Relaxed surfaces of La4Sb3S (R-3m)

Miller indices refer to the conventional cell with roughly a = 4.5 Å, c = 44.5 Å. A slab's termination, or an adsorbate's site, needn't be the most stable one. Unless it was free, the lattice is the bulk crystal's, which may come from another functional.

A (01-18) slab with H added as an adsorbate (HLa24S6Sb18), relaxed in r2SCAN with the first 32 atoms held:
49
Lattice="9.0642 0 0 0 18.0564 0 0 0 22.2874" pbc="T T F"
Sb 2.266 2.137 6.524
Sb 6.798 2.137 6.524
Sb 2.266 6.836 6.535
Sb 6.798 6.836 6.535
La 0 4.491 6.637
La 4.532 4.491 6.637
Sb 2.266 15.486 6.613
Sb 6.798 15.486 6.613
La 0 17.855 6.709
La 4.532 17.855 6.709
S 2.266 11.129 6.919
S 6.798 11.129 6.919
La 0 13.201 6.893
La 4.532 13.201 6.893
La 0 9.056 7.032
La 4.532 9.056 7.032
La 2.266 2.187 9.83
La 6.798 2.187 9.83
Sb 0 4.518 9.795
Sb 4.532 4.518 9.795
La 2.266 6.845 9.856
La 6.798 6.845 9.856
S 0 8.884 9.894
S 4.532 8.884 9.894
La 2.266 10.924 9.931
La 6.798 10.924 9.931
Sb 0 17.912 9.894
Sb 4.532 17.912 9.894
Sb 0 13.25 9.992
Sb 4.532 13.25 9.992
La 2.266 15.581 9.958
La 6.798 15.581 9.958
S 2.468 6.65 12.74
S 6.597 6.65 12.74
La 4.532 8.752 12.767
La 4.532 4.537 12.895
La 0 8.569 12.92
La 0 4.703 13.007
La 4.532 13.272 13.149
La 0 17.976 13.083
La 4.532 17.99 13.08
Sb 2.241 2.293 13.168
Sb 6.823 2.293 13.168
Sb 2.236 10.93 13.242
Sb 6.828 10.93 13.242
La 0 13.288 13.155
Sb 2.274 15.634 13.259
Sb 6.79 15.634 13.259
H 0 6.671 14.19

A (01-18) slab with NH2 added as an adsorbate (H2La24NS6Sb18), relaxed in r2SCAN with the first 32 atoms held:
51
Lattice="9.0642 0 0 0 18.0564 0 0 0 22.2874" pbc="T T F"
Sb 2.266 2.137 6.524
Sb 6.798 2.137 6.524
Sb 2.266 6.836 6.535
Sb 6.798 6.836 6.535
La 0 4.491 6.637
La 4.532 4.491 6.637
Sb 2.266 15.486 6.613
Sb 6.798 15.486 6.613
La 0 17.855 6.709
La 4.532 17.855 6.709
S 2.266 11.129 6.919
S 6.798 11.129 6.919
La 0 13.201 6.893
La 4.532 13.201 6.893
La 0 9.056 7.032
La 4.532 9.056 7.032
La 2.266 2.187 9.83
La 6.798 2.187 9.83
Sb 0 4.518 9.795
Sb 4.532 4.518 9.795
La 2.266 6.845 9.856
La 6.798 6.845 9.856
S 0 8.884 9.894
S 4.532 8.884 9.894
La 2.266 10.924 9.931
La 6.798 10.924 9.931
Sb 0 17.912 9.894
Sb 4.532 17.912 9.894
Sb 0 13.25 9.992
Sb 4.532 13.25 9.992
La 2.266 15.581 9.958
La 6.798 15.581 9.958
S 2.485 6.65 12.743
S 6.582 6.652 12.743
La 4.532 8.759 12.76
La 4.533 4.529 12.89
La 0.001 4.681 13.04
La 0 8.581 12.961
La 4.532 13.276 13.148
La 0 17.97 13.082
La 4.532 17.983 13.079
Sb 2.245 2.284 13.176
Sb 6.819 2.284 13.177
La 0 13.289 13.154
Sb 2.239 10.936 13.251
Sb 6.825 10.936 13.252
Sb 2.273 15.632 13.262
Sb 6.791 15.633 13.262
N 9.061 6.676 14.596
H 0.807 6.692 15.214
H 8.235 6.69 15.191
